Relaxed structures from a DFT study of SiCl2 adsorbed on Rh(111) precovered with 7.9 CO per nm²

They can include metastable forms and reference structures, such as a clean host or a free molecule. Learned potentials proposed many of the starting structures, and made any amorphous part.

A slab (C8Cl2O8Rh64Si), relaxed in rev-vdW-DF2 with the first 32 atoms held:
83
Lattice="10.7803 0 0 -5.3901 9.336 0 0 0 22.5" pbc="T T F"
Rh 0 1.556 6
Rh 2.695 1.556 6
Rh 5.39 1.556 6
Rh 8.085 1.556 6
Rh -1.347 3.89 6
Rh 1.347 3.89 6
Rh 4.043 3.89 6
Rh 6.738 3.89 6
Rh -2.695 6.224 6
Rh 0 6.224 6
Rh 2.695 6.224 6
Rh 5.39 6.224 6
Rh -4.043 8.558 6
Rh -1.348 8.558 6
Rh 1.348 8.558 6
Rh 4.043 8.558 6
Rh 1.347 0.778 8.2
Rh 4.043 0.778 8.2
Rh 6.738 0.778 8.2
Rh 9.433 0.778 8.2
Rh 0 3.112 8.2
Rh 2.695 3.112 8.2
Rh 5.39 3.112 8.2
Rh 8.085 3.112 8.2
Rh -1.347 5.446 8.2
Rh 1.347 5.446 8.2
Rh 4.043 5.446 8.2
Rh 6.738 5.446 8.2
Rh -2.695 7.78 8.2
Rh 0 7.78 8.2
Rh 2.695 7.78 8.2
Rh 5.39 7.78 8.2
Rh 2.683 -0.001 10.374
Rh 8.083 0.004 10.366
Rh 10.777 0 10.366
Rh -1.343 2.33 10.369
Rh 1.347 2.338 10.358
Rh 4.044 2.331 10.376
Rh 6.73 2.333 10.381
Rh -2.698 4.677 10.373
Rh -0.01 4.684 10.362
Rh 2.689 4.683 10.38
Rh 5.387 4.681 10.362
Rh -4.045 7.004 10.37
Rh -1.348 6.996 10.351
Rh 1.348 7.004 10.393
Rh 4.033 6.997 10.37
Rh 0 9.334 10.381
Rh 0.028 1.518 12.578
Rh 2.703 1.589 12.586
Rh 5.36 1.553 12.59
Rh 8.104 1.582 12.632
Rh -1.356 3.89 12.634
Rh 1.335 3.895 12.638
Rh 4.039 3.882 12.637
Rh 6.748 3.883 12.642
Rh -0.023 6.226 12.602
Rh 5.374 6.219 12.598
Rh -2.713 6.278 12.581
Rh -1.351 8.556 12.56
Rh 4.035 8.556 12.583
Rh 2.699 6.253 12.672
Rh -4.045 8.565 12.748
Rh 1.358 8.572 12.726
C 8.176 0.046 14.045
C -0.03 4.646 14.043
C 5.409 4.631 14.037
C 2.637 3.141 14.063
C 8.111 3.168 14.099
C 0.697 0.509 14.182
C -3.443 7.25 14.178
C 2.75 6.3 14.523
Si -0.153 8.748 14.486
O 8.329 0.035 15.22
Cl 5.301 1.433 15.153
O 2.632 3.064 15.238
O -0.022 4.709 15.221
O 5.397 4.72 15.214
O 0.662 0.62 15.347
O 8.108 3.154 15.274
O -3.462 7.122 15.342
O 2.788 6.309 15.669
Cl -0.257 7.707 16.225

A slab (C8Cl2O8Rh64Si), relaxed in rev-vdW-DF2 with the first 32 atoms held:
83
Lattice="10.7803 0 0 -5.3901 9.336 0 0 0 22.5" pbc="T T F"
Rh 0 1.556 6
Rh 2.695 1.556 6
Rh 5.39 1.556 6
Rh 8.085 1.556 6
Rh -1.347 3.89 6
Rh 1.347 3.89 6
Rh 4.043 3.89 6
Rh 6.738 3.89 6
Rh -2.695 6.224 6
Rh 0 6.224 6
Rh 2.695 6.224 6
Rh 5.39 6.224 6
Rh -4.043 8.558 6
Rh -1.348 8.558 6
Rh 1.348 8.558 6
Rh 4.043 8.558 6
Rh 1.347 0.778 8.2
Rh 4.043 0.778 8.2
Rh 6.738 0.778 8.2
Rh 9.433 0.778 8.2
Rh 0 3.112 8.2
Rh 2.695 3.112 8.2
Rh 5.39 3.112 8.2
Rh 8.085 3.112 8.2
Rh -1.347 5.446 8.2
Rh 1.347 5.446 8.2
Rh 4.043 5.446 8.2
Rh 6.738 5.446 8.2
Rh -2.695 7.78 8.2
Rh 0 7.78 8.2
Rh 2.695 7.78 8.2
Rh 5.39 7.78 8.2
Rh 2.692 0.007 10.372
Rh 8.089 0.002 10.384
Rh 10.773 0.011 10.376
Rh -1.352 2.341 10.373
Rh 1.35 2.333 10.392
Rh 4.032 2.334 10.381
Rh 6.744 2.334 10.377
Rh -0.002 4.666 10.358
Rh 2.69 4.677 10.356
Rh 5.39 4.668 10.367
Rh 8.078 4.676 10.369
Rh -1.351 6.998 10.365
Rh 1.34 6.998 10.374
Rh 4.043 7.008 10.373
Rh 6.734 6.995 10.362
Rh -0.01 9.332 10.359
Rh 2.692 1.525 12.585
Rh 5.387 1.56 12.639
Rh -1.338 3.866 12.567
Rh 1.344 3.91 12.64
Rh 4.032 3.893 12.646
Rh 6.719 3.868 12.592
Rh -0.063 6.231 12.577
Rh 2.696 6.221 12.628
Rh 5.434 6.242 12.592
Rh 1.361 8.546 12.629
Rh 4.036 8.536 12.613
Rh -4.049 8.556 12.567
Rh -1.346 8.575 12.592
Rh 0.002 1.572 12.737
Rh 8.1 1.569 12.682
Rh -2.704 6.209 12.742
C 0.015 9.308 14.029
C 5.316 3.107 14.068
C -0.018 3.216 14.076
C 2.701 4.687 14.078
C 2.669 7.725 14.07
C 6.65 6.076 14.18
C -1.263 6.288 14.179
Si 0.884 0.337 14.498
C 8.099 1.654 14.531
Cl 2.604 1.403 15.163
O 5.397 3.143 15.243
O -0.112 3.346 15.248
O 2.696 7.761 15.246
O -0.037 9.257 15.207
O 2.694 4.698 15.255
O 6.546 6.008 15.345
O -1.162 6.323 15.344
O 8.08 1.696 15.677
Cl 5.411 9.071 16.232

A slab (C8Cl2O8Rh64Si), relaxed in rev-vdW-DF2 with the first 32 atoms held:
83
Lattice="10.7803 0 0 -5.3901 9.336 0 0 0 22.5" pbc="T T F"
Rh 0 1.556 6
Rh 2.695 1.556 6
Rh 5.39 1.556 6
Rh 8.085 1.556 6
Rh -1.347 3.89 6
Rh 1.347 3.89 6
Rh 4.043 3.89 6
Rh 6.738 3.89 6
Rh -2.695 6.224 6
Rh 0 6.224 6
Rh 2.695 6.224 6
Rh 5.39 6.224 6
Rh -4.043 8.558 6
Rh -1.348 8.558 6
Rh 1.348 8.558 6
Rh 4.043 8.558 6
Rh 1.347 0.778 8.2
Rh 4.043 0.778 8.2
Rh 6.738 0.778 8.2
Rh 9.433 0.778 8.2
Rh 0 3.112 8.2
Rh 2.695 3.112 8.2
Rh 5.39 3.112 8.2
Rh 8.085 3.112 8.2
Rh -1.347 5.446 8.2
Rh 1.347 5.446 8.2
Rh 4.043 5.446 8.2
Rh 6.738 5.446 8.2
Rh -2.695 7.78 8.2
Rh 0 7.78 8.2
Rh 2.695 7.78 8.2
Rh 5.39 7.78 8.2
Rh 10.775 0.004 10.393
Rh 1.34 2.337 10.388
Rh 4.017 2.335 10.37
Rh 6.733 2.337 10.354
Rh 9.427 2.34 10.373
Rh 0.007 4.666 10.374
Rh 2.68 4.667 10.379
Rh 5.393 4.662 10.356
Rh 8.078 4.669 10.355
Rh -1.348 7.007 10.36
Rh 1.342 7.002 10.371
Rh 4.037 7.013 10.386
Rh 6.725 7.007 10.37
Rh -2.697 9.33 10.365
Rh -0.012 9.334 10.36
Rh 2.708 9.33 10.38
Rh 6.731 3.89 12.485
Rh -1.373 8.573 12.501
Rh 2.693 1.536 12.606
Rh 8.048 1.569 12.649
Rh -1.378 3.903 12.606
Rh 2.696 6.231 12.624
Rh 5.386 6.193 12.649
Rh 1.335 8.573 12.636
Rh 4.034 8.559 12.591
Rh 5.384 1.55 12.665
Rh -0.019 1.581 12.701
Rh 1.343 3.876 12.659
Rh 4.054 3.896 12.653
Rh -2.683 6.206 12.668
Rh -0.016 6.237 12.665
Rh -4.015 8.529 12.69
C 6.663 0.818 14.118
C 4.077 2.307 14.059
C 9.281 2.455 14.067
C 4.151 5.37 14.116
C -1.341 5.673 14.141
C 6.79 6.87 14.092
C 1.342 7.062 14.063
Si 0.54 0.295 14.52
C 1.322 3.909 14.512
Cl 4.145 8.632 15.125
O 4 2.291 15.236
O 9.253 2.524 15.249
O 1.39 7.053 15.242
O 6.679 0.797 15.292
O 4.091 5.396 15.288
O -1.331 5.586 15.31
O 6.771 6.825 15.274
O 1.312 3.951 15.658
Cl 1.447 0.729 16.278

A slab (C8Cl2O8Rh64Si), relaxed in rev-vdW-DF2 with the first 32 atoms held:
83
Lattice="10.7803 0 0 -5.3901 9.336 0 0 0 22.5" pbc="T T F"
Rh 0 1.556 6
Rh 2.695 1.556 6
Rh 5.39 1.556 6
Rh 8.085 1.556 6
Rh -1.347 3.89 6
Rh 1.347 3.89 6
Rh 4.043 3.89 6
Rh 6.738 3.89 6
Rh -2.695 6.224 6
Rh 0 6.224 6
Rh 2.695 6.224 6
Rh 5.39 6.224 6
Rh -4.043 8.558 6
Rh -1.348 8.558 6
Rh 1.348 8.558 6
Rh 4.043 8.558 6
Rh 1.347 0.778 8.2
Rh 4.043 0.778 8.2
Rh 6.738 0.778 8.2
Rh 9.433 0.778 8.2
Rh 0 3.112 8.2
Rh 2.695 3.112 8.2
Rh 5.39 3.112 8.2
Rh 8.085 3.112 8.2
Rh -1.347 5.446 8.2
Rh 1.347 5.446 8.2
Rh 4.043 5.446 8.2
Rh 6.738 5.446 8.2
Rh -2.695 7.78 8.2
Rh 0 7.78 8.2
Rh 2.695 7.78 8.2
Rh 5.39 7.78 8.2
Rh 2.691 0.009 10.354
Rh 8.073 0.01 10.35
Rh -1.345 2.334 10.377
Rh 1.34 2.334 10.377
Rh 4.042 2.336 10.382
Rh 6.733 2.338 10.381
Rh -2.699 4.684 10.38
Rh -0.008 4.682 10.358
Rh 2.692 4.683 10.384
Rh 5.382 4.674 10.354
Rh -4.043 7.002 10.376
Rh -1.348 6.994 10.368
Rh 1.345 6.993 10.37
Rh 4.039 7.002 10.374
Rh -0.005 9.331 10.382
Rh 5.386 9.334 10.382
Rh 5.383 1.54 12.6
Rh 2.688 1.558 12.577
Rh 8.081 1.559 12.577
Rh -1.357 3.887 12.631
Rh 1.347 3.885 12.631
Rh 4.039 3.884 12.631
Rh 6.733 3.884 12.634
Rh -0.009 6.224 12.596
Rh 5.382 6.226 12.636
Rh -4.042 8.562 12.594
Rh -1.381 8.557 12.579
Rh 1.368 8.561 12.588
Rh 4.026 8.562 12.585
Rh -0.005 1.528 12.689
Rh -2.683 6.266 12.676
Rh 2.667 6.267 12.677
C 2.682 3.141 14.049
C -0.001 4.67 14.03
C 5.385 7.786 14.015
C 8.079 3.14 14.051
C 5.387 4.652 14.06
Si -0.013 8.802 14.423
C -0.013 1.491 14.537
C -2.72 6.329 14.524
C 2.694 6.337 14.524
Cl 5.377 1.484 15.122
O 2.666 3.043 15.224
O 8.095 3.041 15.226
O -0.002 4.719 15.212
O 5.383 4.657 15.241
O 5.373 7.869 15.194
O -0.015 1.491 15.685
O -2.78 6.322 15.67
O 2.752 6.334 15.671
Cl -0.019 7.802 16.204

A slab (C8Cl2O8Rh64Si), relaxed in rev-vdW-DF2 with the first 32 atoms held:
83
Lattice="10.7803 0 0 -5.3901 9.336 0 0 0 22.5" pbc="T T F"
Rh 0 1.556 6
Rh 2.695 1.556 6
Rh 5.39 1.556 6
Rh 8.085 1.556 6
Rh -1.347 3.89 6
Rh 1.347 3.89 6
Rh 4.043 3.89 6
Rh 6.738 3.89 6
Rh -2.695 6.224 6
Rh 0 6.224 6
Rh 2.695 6.224 6
Rh 5.39 6.224 6
Rh -4.043 8.558 6
Rh -1.348 8.558 6
Rh 1.348 8.558 6
Rh 4.043 8.558 6
Rh 1.347 0.778 8.2
Rh 4.043 0.778 8.2
Rh 6.738 0.778 8.2
Rh 9.433 0.778 8.2
Rh 0 3.112 8.2
Rh 2.695 3.112 8.2
Rh 5.39 3.112 8.2
Rh 8.085 3.112 8.2
Rh -1.347 5.446 8.2
Rh 1.347 5.446 8.2
Rh 4.043 5.446 8.2
Rh 6.738 5.446 8.2
Rh -2.695 7.78 8.2
Rh 0 7.78 8.2
Rh 2.695 7.78 8.2
Rh 5.39 7.78 8.2
Rh 0.002 0.002 10.363
Rh 2.693 0.004 10.366
Rh 8.073 0.014 10.363
Rh -1.348 2.338 10.361
Rh 1.35 2.323 10.365
Rh 4.051 2.331 10.37
Rh 6.729 2.341 10.371
Rh -2.695 4.669 10.379
Rh -0.001 4.667 10.37
Rh 2.693 4.67 10.386
Rh 5.388 4.664 10.368
Rh -4.03 6.998 10.378
Rh -1.366 7.018 10.381
Rh 1.339 7 10.366
Rh 4.034 7.003 10.379
Rh -0.005 9.334 10.36
Rh -1.344 3.908 12.543
Rh 5.423 1.549 12.588
Rh -0.051 1.586 12.581
Rh 2.68 1.563 12.627
Rh 4.028 3.882 12.632
Rh -0.019 6.21 12.579
Rh 5.368 6.234 12.628
Rh 2.657 6.265 12.594
Rh 1.328 8.539 12.579
Rh 4.026 8.544 12.587
Rh -4.06 8.56 12.641
Rh 8.101 1.555 12.692
Rh 1.36 3.867 12.709
Rh 6.731 3.892 12.681
Rh -2.675 6.19 12.662
Rh -1.355 8.573 12.689
C 2.576 0.043 14.083
C 6.725 2.243 14.06
C 2.699 3.012 14.106
C 5.245 4.762 14.066
C 5.35 7.79 14.057
C 0.041 8.623 14.14
C 9.511 1.397 14.158
Si 0.724 5.191 14.484
C -2.713 6.205 14.514
O 6.63 2.225 15.236
O 5.279 4.76 15.243
Cl 2.418 6.297 15.165
O 5.257 7.833 15.231
O 2.565 0.045 15.26
O 9.578 1.351 15.326
O 2.781 2.993 15.284
O 0.124 8.664 15.309
O -2.778 6.25 15.659
Cl -0.169 4.505 16.176
